Relaxed surfaces of NaGa3Ag2Mg2S8 (P2)

Miller indices refer to the conventional cell with roughly a = 5.8 Å, b = 10.7 Å, c = 5.8 Å, beta = 90.2°. A slab's termination, or an adsorbate's site, needn't be the most stable one. Unless it was free, the lattice is the bulk crystal's, which may come from another functional.

A (021) slab (6 Ag, 9 Ga, 6 Mg, 3 Na and 24 S atoms), relaxed in r2SCAN with the first 16 atoms held:
48
Lattice="5.8264 0 0 -0.0859 15.6536 0 0 0 24.8405" pbc="T T F"
S 4.341 3.648 11.313
S 4.037 15.566 11.338
Ag 2.87 9.655 11.45
Ga 2.849 13.569 11.448
Ga 2.913 1.813 11.465
Mg 2.892 5.715 11.477
S 4.494 7.609 11.571
S 4.213 11.799 11.556
S 1.484 13.589 13.222
Na 0 0.033 13.378
S 1.704 2.077 13.352
Ag -0.021 3.915 13.412
Ga -0.043 7.816 13.425
Mg -0.064 11.77 13.382
S 1.442 6.028 13.527
S 1.247 9.681 13.499
S 3.895 11.399 7.184
S 4.161 15.101 7.156
S 4.316 7.738 7.472
S 4.675 3.422 7.58
Ag 3.35 5.507 8.048
Ga 3.129 13.346 7.957
Mg 3.363 1.49 8.113
Ga 3.107 9.464 8.058
Na 5.666 11.505 9.334
Ag 5.591 15.367 9.301
Mg 5.75 7.489 9.449
S 1.409 9.404 9.397
Ga -0.004 3.627 9.488
S 1.564 13.52 9.495
S 1.446 1.781 9.626
S 1.317 5.486 9.563
S 4.309 7.814 15.198
S 4.137 4.097 15.28
S 4.158 0.3 15.428
Ga 2.885 2.169 15.422
S 4.395 11.871 15.427
Ga 2.824 5.959 15.463
Mg 2.867 9.863 15.468
Ag 2.605 13.862 15.56
Ag 0.403 8.054 16.793
Ga 0.326 11.967 16.826
Mg 0.215 0.244 16.87
S 1.495 2.2 17.147
Na -0.019 4.423 17.446
S 1.945 6.245 17.426
S 1.467 10.206 17.427
S 1.104 13.848 17.61

A (011) slab (6 Ag, 9 Ga, 6 Mg, 3 Na and 24 S atoms), relaxed in r2SCAN with the first 20 atoms held:
48
Lattice="5.8264 0 0 -0.0429 12.1047 0 0 0 29.1775" pbc="T T F"
Ag 5.805 3.706 11.672
Ag 2.87 9.772 11.665
S 1.442 5.669 12.462
S 4.213 11.767 12.458
Ga 2.892 1.374 12.926
Ga 5.783 7.395 12.943
S 4.079 3.299 13.466
S 1.247 9.137 13.613
Ga 2.87 5.057 14.199
Mg 5.762 11.151 14.177
S 1.527 0.82 14.611
S 4.299 6.843 14.647
Na 5.783 2.756 15.436
Mg 2.849 8.747 15.469
S 1.661 4.699 16.07
S 4.451 10.509 16.168
Ag 2.87 0.38 16.713
Ag 5.762 6.419 16.72
S 4.213 2.375 17.505
S 1.399 8.382 17.51
S 4.013 8.93 7.463
S 1.146 2.753 7.596
S 3.924 0.536 8.139
Ga 3.039 10.583 8.425
Ga 0.275 4.461 8.611
S 1.277 6.408 8.609
Mg 5.735 8.417 9.015
Ga 2.74 2.197 9.069
S 4.141 4.106 9.653
S 1.307 10.26 9.747
Na 5.636 0.284 10.177
Mg 2.893 6.144 10.405
S 1.677 1.95 11.088
S 4.505 7.837 11.146
Ga 2.865 4.128 17.934
Ga 5.769 10.105 17.929
S 4.106 5.974 18.629
S 1.134 11.905 18.636
Ga 2.761 7.688 19.291
Mg 5.688 1.809 19.353
S 1.322 3.759 19.604
S 4.237 9.553 19.599
Mg 3.143 11.705 19.967
Ag 2.883 2.496 20.82
Na 5.752 5.669 20.864
Ag 0.184 8.808 20.966
S 4.553 0.951 21.34
S 2.019 7.431 21.371

A (120) slab (6 Ag, 9 Ga, 6 Mg, 3 Na and 24 S atoms), relaxed in r2SCAN with the first 16 atoms held:
48
Lattice="5.7305 0 0 0.0873 15.7946 0 0 0 25.0018" pbc="T T F"
S 4.309 11.776 11.343
Mg 2.865 1.77 11.579
Mg 2.887 5.762 11.626
S 4.523 7.692 11.606
Ag 2.909 9.695 11.61
Ga 2.931 13.632 11.597
S 4.164 15.5 11.63
S 4.325 3.747 11.814
S 1.251 5.571 13.547
Na 5.774 11.463 13.542
S 1.698 13.5 13.46
S 1.406 1.829 13.57
Ga 5.731 3.609 13.589
Ga 5.752 7.55 13.581
Ag 5.796 15.433 13.565
S 1.509 9.245 13.659
S 4.007 0.376 7.076
S 4.183 4.01 7.324
S 4.644 11.926 7.627
S 4.428 8.016 7.899
Ga 3.165 2.129 7.976
Ag 3.317 14.064 7.975
Mg 3.175 5.983 8.058
Mg 3.344 10.133 8.458
Na 5.666 0.027 9.251
Ag 5.491 3.986 9.472
S 1.611 2.196 9.564
Ga 5.738 11.973 9.565
S 1.41 6.056 9.678
Ga 0.083 7.908 9.677
S 1.241 9.891 9.68
S 1.544 13.614 9.734
S 4.284 7.407 15.303
Mg 2.916 1.551 15.481
S 4.446 3.518 15.536
S 4.117 11.139 15.544
Ga 2.865 9.253 15.609
Mg 2.854 13.154 15.566
S 4.234 15.275 15.634
Ag 2.512 5.597 15.799
Ga 0.373 15.187 16.772
Ga 0.407 3.353 17.02
Ag 0.404 10.916 16.967
S 1.333 1.331 17.414
S 1.317 13.384 17.449
S 1.897 9.064 17.573
Na 5.584 7.352 17.715
S 1.391 4.997 17.93

A (110) slab (6 Ag, 9 Ga, 6 Mg, 3 Na and 24 S atoms), relaxed in r2SCAN with the first 19 atoms held:
48
Lattice="5.7305 0 0 0.0437 12.1504 0 0 0 29.4537" pbc="T T F"
S 1.406 3.001 11.818
Ag 5.709 0.927 12.523
Ag 2.865 7.015 12.53
S 1.654 11.214 13.049
S 4.479 5.119 13.175
Mg 2.843 3.299 13.819
Na 5.731 9.314 13.786
S 4.281 1.454 14.649
S 1.466 7.253 14.614
Ga 5.709 5.624 15.089
Mg 2.865 11.658 15.067
S 1.207 3.74 15.698
S 4.076 9.72 15.783
Ga 5.687 1.898 16.373
Ga 2.843 7.943 16.356
S 4.221 6.104 16.717
S 1.362 0.207 16.931
Ag 2.822 4.222 17.643
Ag 5.709 10.283 17.635
S 1.916 1.92 7.603
S 4.754 7.751 7.955
Na 5.58 0.245 8.154
Ag 2.942 9.213 8.239
Ag 0.223 3.351 8.276
Mg 3.29 6.419 9.362
S 1.291 10.33 9.477
S 4.249 4.246 9.675
Mg 2.704 2.213 9.816
Ga 5.699 8.52 9.892
S 4.131 0.378 10.533
S 1.184 6.609 10.606
Ga 2.867 10.855 11.215
Ga 0.023 4.681 11.326
S 4.181 8.932 11.535
S 4.441 2.362 18.228
S 1.628 8.396 18.164
Mg 2.777 0.643 18.925
Na 5.512 6.787 19.143
S 4.064 10.811 19.59
S 1.255 4.535 19.65
Ga 5.662 2.746 20.206
Mg 2.689 8.794 20.354
S 1.207 0.96 20.798
Ga 0.172 11.118 20.788
Ga 3.081 4.878 20.937
S 3.865 6.847 21.252
S 4.072 3.07 21.725
S 0.968 9.476 21.868
